Relaxed structures: Amm2 La4O4Se3(110) on Fm-3m CaTe(100)

1 cell of La4O4Se3(110) on 6 of CaTe(100), with [1-10] along [011]; the film is strained by +2.5% and −5.0% in the plane and +0.8% along its normal. The learned potential PET-MAD placed the film on the substrate, for up to three pairs of terminations. DFT then relaxed up to 6 Å on each side of the interface, with the rest of the substrate held and the rest of the film rigid, and the same atoms of each slab alone.

The interface (36 Ca, 40 La, 40 O, 30 Se and 36 Te atoms), relaxed in r2SCAN+rVV10:
182
Lattice="8.994 0 0 0 13.491 0 0 0 50.4" pbc="T T F"
Te 0.003 -0.001 6.705
Te 4.5 -0.001 6.705
Te 0.003 4.496 6.705
Te 4.5 4.496 6.705
Te 0.003 8.993 6.705
Te 4.5 8.993 6.705
Ca 2.253 2.248 6.87
Ca 6.75 2.248 6.87
Ca 2.253 6.745 6.87
Ca 6.75 6.745 6.87
Ca 2.253 11.242 6.87
Ca 6.75 11.242 6.87
Ca 0.007 0.003 9.911
Ca 4.504 0.003 9.911
Ca 0.007 4.5 9.911
Ca 4.504 4.5 9.911
Ca 0.007 8.997 9.911
Ca 4.504 8.997 9.911
Te 2.251 2.25 9.963
Te 6.748 2.25 9.963
Te 2.251 6.747 9.963
Te 6.748 6.747 9.963
Te 2.251 11.244 9.963
Te 6.748 11.244 9.963
Te 0 0 13.116
Te 4.497 0 13.116
Ca 2.248 2.248 13.116
Ca 6.745 2.248 13.116
Te 0 4.497 13.116
Te 4.497 4.497 13.116
Ca 2.248 6.745 13.116
Ca 6.745 6.745 13.116
Te 0 8.994 13.116
Te 4.497 8.994 13.116
Ca 2.248 11.242 13.116
Ca 6.745 11.242 13.116
Ca 0 0 16.296
Ca 4.497 0 16.296
Te 2.248 2.248 16.296
Te 6.745 2.248 16.296
Ca 0 4.497 16.296
Ca 4.497 4.497 16.296
Te 2.248 6.745 16.296
Te 6.745 6.745 16.296
Ca 0 8.994 16.296
Ca 4.497 8.994 16.296
Te 2.248 11.242 16.296
Te 6.745 11.242 16.296
Te 4.501 0.01 19.345
Te 4.505 8.986 19.389
Ca 2.188 2.248 19.471
Ca 6.79 2.262 19.451
Te 4.495 4.468 19.529
Te 8.982 4.536 19.478
Ca 2.262 6.704 19.507
Ca 6.717 6.713 19.514
Te 8.981 8.981 19.504
Ca 6.757 11.242 19.498
Ca 2.233 11.267 19.469
Te 8.98 13.447 19.49
Ca 4.561 0.284 22.294
Ca 4.386 8.886 22.391
Te 6.859 2.259 22.547
Te 2.093 2.179 22.624
Ca 8.989 4.52 22.645
Ca 0.124 8.981 22.639
Te 2.428 11.338 22.643
Te 2.276 6.678 22.688
Te 6.573 11.164 22.794
Ca 4.466 4.268 22.873
Ca 8.917 13.374 22.919
Te 6.669 6.75 22.953
O 0.291 13.299 25.071
Se 0.075 9.492 25.439
La 4.438 11.859 25.377
Se 4.455 2.799 25.479
La 1.722 1.157 26.047
O 6.151 13.005 26.07
La 6.519 7.77 26.197
O 1.938 6.21 26.263
Se 2.387 9.807 26.431
La 8.159 12.141 26.714
O 3.487 13.264 26.859
Se 8.14 2.8 26.958
O 7.944 6.483 27.028
La 3.502 5.128 27.085
O 5.347 6.568 27.732
Se 5.018 10.115 27.68
La 5.417 0.954 27.769
La 0.933 7.452 27.756
O 0.906 13.221 27.891
Se 1.184 3.226 28.262
La 7.125 5.201 28.765
La 2.683 12.036 28.839
O 7.154 13.163 28.766
O 2.74 6.506 28.952
Se 7.737 9.592 29.09
Se 4.248 3.426 29.638
La 8.923 0.815 29.734
La 4.487 7.715 29.74
O 4.469 13.321 29.674
O 8.942 6.22 29.786
Se 0.981 9.698 30.236
O 6.237 6.434 30.625
La 6.208 11.974 30.582
La 1.86 5.231 30.727
O 1.826 13.273 30.694
Se 7 2.889 31.036
La 3.604 1.02 31.589
O 3.603 6.57 31.591
La 8.103 7.525 31.592
Se 3.614 10.261 31.594
O 8.101 12.949 31.592
Se 0.221 2.88 32.155
La 5.338 5.203 32.475
O 0.983 6.475 32.55
O 5.387 13.227 32.492
La 1.028 11.946 32.57
Se 6.159 9.635 32.895
La 2.763 7.766 33.448
La 7.263 0.779 33.452
Se 2.773 3.516 33.453
O 7.26 6.204 33.452
O 2.762 13.316 33.451
Se 8.374 9.626 34.014
La 4.497 11.948 34.335
La 0.187 5.201 34.429
O 4.547 6.481 34.351
O 0.143 13.22 34.409
Se 5.319 2.889 34.755
La 1.923 1.02 35.308
O 1.922 6.57 35.31
La 6.422 7.525 35.311
Se 1.932 10.261 35.313
O 6.419 12.949 35.311
Se 7.534 2.88 35.874
La 3.657 5.203 36.194
O 3.706 13.227 36.211
O 8.296 6.475 36.269
La 8.341 11.946 36.288
Se 4.478 9.635 36.614
La 5.581 0.779 37.171
Se 1.092 3.516 37.172
O 5.579 6.204 37.17
La 1.082 7.766 37.167
O 1.081 13.316 37.17
Se 6.693 9.626 37.733
O 2.865 6.481 38.07
La 2.816 11.948 38.054
O 7.456 13.22 38.128
La 7.467 5.2 38.173
Se 3.775 2.932 38.623
O 4.691 13.008 38.95
La 0.214 0.967 39.019
O 0.209 6.542 39.039
La 4.766 7.557 38.999
Se 0.48 10.126 39.135
Se 6.022 2.829 39.778
O 1.913 13.18 39.848
La 2.017 5.235 39.888
O 6.528 6.406 39.972
La 6.459 11.974 39.962
Se 3.643 10.071 40.513
O 3.778 6.484 40.768
La 8.246 7.688 40.91
O 8.262 13.254 40.998
La 3.574 0.74 41.166
Se 8.905 3.302 41.233
La 1.077 11.753 41.719
O 5.618 13.287 41.706
O 1.186 6.473 41.765
Se 5.663 9.587 41.803
La 5.412 5.364 42.099
La 7.115 1.117 42.384
La 3.022 7.941 42.572
O 2.368 13.119 42.609
Se 2.729 3.285 42.655
O 7.525 6.188 42.712
La 0.331 5.426 43.422
Se 0.385 9.232 43.378
O 4.192 6.498 43.55
Se 4.87 2.786 43.734

The strained slab of Amm2 La4O4Se3(110) alone (40 La, 40 O and 30 Se atoms), relaxed in r2SCAN+rVV10:
110
Lattice="8.994 0 0 0 13.491 0 0 0 32" pbc="T T F"
Se 8.79 9.511 6.678
O 0.476 13.197 6.836
La 4.34 12.148 6.918
Se 4.284 2.495 7.022
Se 1.943 10.026 7.742
O 6.138 12.909 7.652
La 1.64 1.161 7.782
O 2.242 6.337 7.762
La 6.538 7.841 7.939
La 8.239 12.087 8.305
Se 7.996 2.791 8.566
La 3.585 5.018 8.638
O 8.028 6.541 8.648
O 3.487 13.201 8.585
La 1.072 7.49 9.209
Se 4.785 10.049 9.152
La 5.417 0.926 9.436
O 5.405 6.487 9.351
O 0.909 13.221 9.607
Se 1.005 3.324 9.865
La 7.213 5.216 10.399
O 7.147 13.133 10.397
O 2.764 6.455 10.513
La 2.667 11.987 10.489
Se 7.653 9.551 10.614
Se 4.222 3.389 11.249
La 4.487 7.675 11.342
O 4.465 13.286 11.323
La 8.91 0.799 11.38
O 8.971 6.267 11.416
Se 0.902 9.666 11.775
O 6.239 6.412 12.247
La 6.204 11.952 12.2
La 1.853 5.237 12.322
O 1.818 13.255 12.347
Se 6.99 2.874 12.657
La 3.594 1.005 13.21
O 3.593 6.555 13.212
La 8.093 7.509 13.213
Se 3.604 10.246 13.214
O 8.091 12.934 13.213
Se 0.211 2.865 13.776
La 5.328 5.187 14.096
O 5.377 13.211 14.113
O 0.973 6.459 14.171
La 1.018 11.931 14.19
Se 6.149 9.619 14.516
La 7.253 0.764 15.072
Se 2.763 3.5 15.074
O 7.25 6.188 15.072
La 2.753 7.75 15.069
O 2.752 13.3 15.072
Se 8.364 9.61 15.635
La 0.177 5.185 16.05
O 4.537 6.466 15.972
La 4.487 11.933 15.956
O 0.133 13.205 16.03
Se 5.309 2.874 16.375
La 1.913 1.005 16.928
O 1.912 6.555 16.931
La 6.412 7.509 16.932
Se 1.922 10.246 16.933
O 6.409 12.934 16.932
Se 7.524 2.865 17.494
La 3.647 5.187 17.815
O 3.696 13.211 17.831
O 8.286 6.459 17.889
La 8.331 11.931 17.909
Se 4.468 9.619 18.235
La 5.571 0.764 18.791
Se 1.082 3.5 18.793
O 5.569 6.188 18.791
La 1.072 7.75 18.788
O 1.071 13.3 18.79
Se 6.683 9.61 19.354
O 2.856 6.466 19.691
La 2.806 11.933 19.674
O 7.446 13.205 19.749
La 7.457 5.184 19.794
Se 3.765 2.916 20.244
La 0.204 0.951 20.639
La 4.756 7.541 20.62
O 4.681 12.992 20.57
O 0.199 6.526 20.66
Se 0.47 10.11 20.756
Se 6.012 2.813 21.399
La 2.007 5.219 21.509
O 1.903 13.165 21.469
O 6.518 6.391 21.593
La 6.449 11.959 21.583
Se 3.633 10.056 22.134
O 3.768 6.469 22.389
La 8.236 7.673 22.53
O 8.252 13.239 22.619
La 3.564 0.724 22.787
Se 8.895 3.287 22.853
La 1.067 11.738 23.339
O 5.608 13.272 23.326
O 1.176 6.458 23.386
Se 5.653 9.571 23.424
La 5.402 5.348 23.72
La 7.105 1.101 24.005
La 3.012 7.926 24.193
O 2.358 13.103 24.23
Se 2.719 3.27 24.276
O 7.515 6.172 24.333
La 0.321 5.411 25.042
Se 0.375 9.216 24.998
O 4.182 6.482 25.17
Se 4.86 2.771 25.355
